Relaxed structures: P63/mmc Ti3Al(0001) on Pmc21 ScAlN2(100) [wurtzite (11-20)]

2 cells of Ti3Al(0001) on 2 of ScAlN2(100), with [11-20] along [010]; the film is strained by +3.0% and −0.8% in the plane and −0.6% along its normal. The learned potential PET-MAD placed the film on the substrate, for up to three pairs of terminations. DFT then relaxed up to 6 Å on each side of the interface, with the rest of the substrate held and the rest of the film rigid, and the same atoms of each slab alone.

The strained slab of P63/mmc Ti3Al(0001) alone (10 Al and 30 Ti atoms), relaxed in r2SCAN+rVV10:
40
Lattice="0 5.9155 0 -9.8678 0 0 0 0 22.4" pbc="T T F"
Al -8.895 0.698 6.569
Al -3.961 3.656 6.569
Ti -3.956 0.701 6.708
Ti -1.553 2.084 6.679
Ti -6.487 2.272 6.679
Ti -8.89 3.658 6.708
Ti -6.487 5.042 6.679
Ti -1.553 5.23 6.679
Ti -7.186 0.699 8.854
Al -2.31 0.701 8.937
Ti -9.662 2.128 8.868
Ti -4.731 2.226 8.869
Al -7.244 3.658 8.937
Ti -2.252 3.657 8.854
Ti -4.728 5.086 8.868
Ti -9.665 5.184 8.869
Al -8.886 0.696 11.198
Ti -3.972 0.697 11.197
Ti -1.524 2.136 11.197
Ti -6.469 2.228 11.198
Ti -8.906 3.655 11.197
Al -3.952 3.654 11.198
Ti -6.458 5.094 11.197
Ti -1.535 5.185 11.198
Ti -7.205 0.698 13.532
Al -2.312 0.7 13.464
Ti -9.668 2.134 13.522
Ti -4.737 2.221 13.522
Al -7.245 3.658 13.464
Ti -2.271 3.656 13.532
Ti -4.734 5.091 13.522
Ti -9.671 5.179 13.522
Ti -3.898 0.697 15.729
Ti -1.563 2.069 15.73
Ti -6.494 2.28 15.731
Ti -8.832 3.654 15.729
Ti -6.497 5.026 15.73
Ti -1.56 5.238 15.731
Al -8.894 0.697 15.836
Al -3.96 3.654 15.836

The interface (34 Al, 48 N, 24 Sc and 30 Ti atoms), relaxed in r2SCAN+rVV10:
136
Lattice="0 5.9155 0 -9.8678 0 0 0 0 43.2" pbc="T T F"
N -7.95 2.082 6.589
N -3.016 2.082 6.589
N -5.483 3.836 6.589
N -0.549 3.836 6.589
Al -9.702 2.229 6.898
Al -4.768 2.229 6.898
Al -7.235 3.689 6.898
Al -2.301 3.689 6.898
Sc -7.413 1.004 8.206
Sc -2.479 1.004 8.206
Sc -4.945 4.914 8.207
Sc -0.011 4.914 8.207
N -5.269 1.103 8.293
N -0.335 1.103 8.293
N -7.736 4.816 8.293
N -2.802 4.816 8.293
Al -9.78 2.025 9.947
Al -4.846 2.025 9.947
N -7.897 2.114 9.896
N -2.963 2.114 9.896
N -5.431 3.802 9.895
N -0.497 3.802 9.895
Al -7.314 3.891 9.947
Al -2.38 3.891 9.947
Sc -7.404 1.038 11.574
Sc -2.47 1.038 11.574
N -5.242 1.085 11.574
N -0.308 1.085 11.574
N -7.709 4.83 11.574
N -2.775 4.83 11.574
Sc -4.937 4.878 11.574
Sc -0.003 4.878 11.574
Al -9.776 2.013 13.235
Al -4.842 2.013 13.235
N -7.898 2.132 13.235
N -2.964 2.132 13.235
N -5.431 3.784 13.235
N -0.497 3.784 13.235
Al -7.309 3.903 13.235
Al -2.375 3.903 13.235
Sc -7.404 1.038 14.896
Sc -2.47 1.038 14.896
N -5.242 1.085 14.896
N -0.308 1.085 14.896
N -7.709 4.83 14.896
N -2.775 4.83 14.896
Sc -4.937 4.878 14.896
Sc -0.003 4.878 14.896
Al -9.776 2.013 16.557
Al -4.842 2.013 16.557
N -7.898 2.132 16.557
N -2.964 2.132 16.557
N -5.431 3.784 16.557
N -0.497 3.784 16.557
Al -7.309 3.903 16.557
Al -2.375 3.903 16.557
Sc -7.404 1.038 18.218
Sc -2.47 1.038 18.218
N -5.242 1.085 18.218
N -0.308 1.085 18.218
N -7.709 4.83 18.218
N -2.775 4.83 18.218
Sc -4.937 4.878 18.218
Sc -0.003 4.878 18.218
Al -9.776 2.013 19.879
Al -4.842 2.013 19.879
N -7.898 2.132 19.879
N -2.964 2.132 19.879
N -5.431 3.784 19.879
N -0.497 3.784 19.879
Al -7.309 3.903 19.879
Al -2.375 3.903 19.879
N -2.838 4.875 21.41
Sc -9.824 4.899 21.516
N -7.681 4.869 21.54
Sc -2.496 1.047 21.57
Sc -7.413 1.083 21.559
N -5.267 1.115 21.56
N -0.312 1.092 21.56
Sc -4.998 4.896 21.553
Al -2.373 3.993 23
Al -9.787 2.043 23.201
Al -4.876 2.072 23.197
N -7.907 2.206 23.23
N -3.011 2.267 23.169
N -0.502 3.802 23.151
N -5.471 3.848 23.287
Al -7.348 4.01 23.272
N -2.664 5.203 24.4
N -5.185 1.079 24.894
Sc -7.417 1.175 24.879
N -0.312 1.151 24.913
Sc -2.562 1.252 24.864
Sc -4.644 4.845 24.893
Sc -0.41 4.895 24.886
N -7.861 5.007 24.862
Ti -7.743 4.974 26.783
Ti -5.082 1.171 26.871
Ti -0.179 1.168 26.858
Al -2.667 5.463 27.37
Al -7.628 2.367 27.535
Ti -2.715 2.57 27.611
Ti -5.23 3.926 27.691
Ti -0.274 3.951 27.722
Ti -6.784 1.002 29.676
Ti -1.825 0.954 29.68
Al -4.374 2.446 29.732
Ti -9.321 2.46 29.732
Ti -6.958 3.953 29.68
Ti -1.991 4.049 29.731
Al -9.239 5.522 29.666
Ti -4.325 5.554 29.675
Ti -0.183 0.98 31.964
Ti -5.106 1.071 31.964
Al -7.623 2.498 31.964
Ti -2.669 2.499 31.963
Ti -5.117 3.938 31.964
Ti -0.172 4.029 31.964
Ti -7.603 5.456 31.963
Al -2.689 5.456 31.964
Al -4.329 2.502 34.231
Al -9.263 5.46 34.231
Ti -1.906 0.977 34.288
Ti -6.838 1.065 34.288
Ti -9.304 2.499 34.298
Ti -6.84 3.935 34.288
Ti -1.904 4.023 34.288
Ti -4.37 5.457 34.298
Ti -0.143 0.913 36.497
Ti -5.08 1.124 36.498
Ti -2.743 2.498 36.495
Ti -5.077 3.87 36.497
Ti -0.146 4.082 36.498
Ti -7.676 5.456 36.495
Al -7.614 2.498 36.603
Al -2.68 5.456 36.603
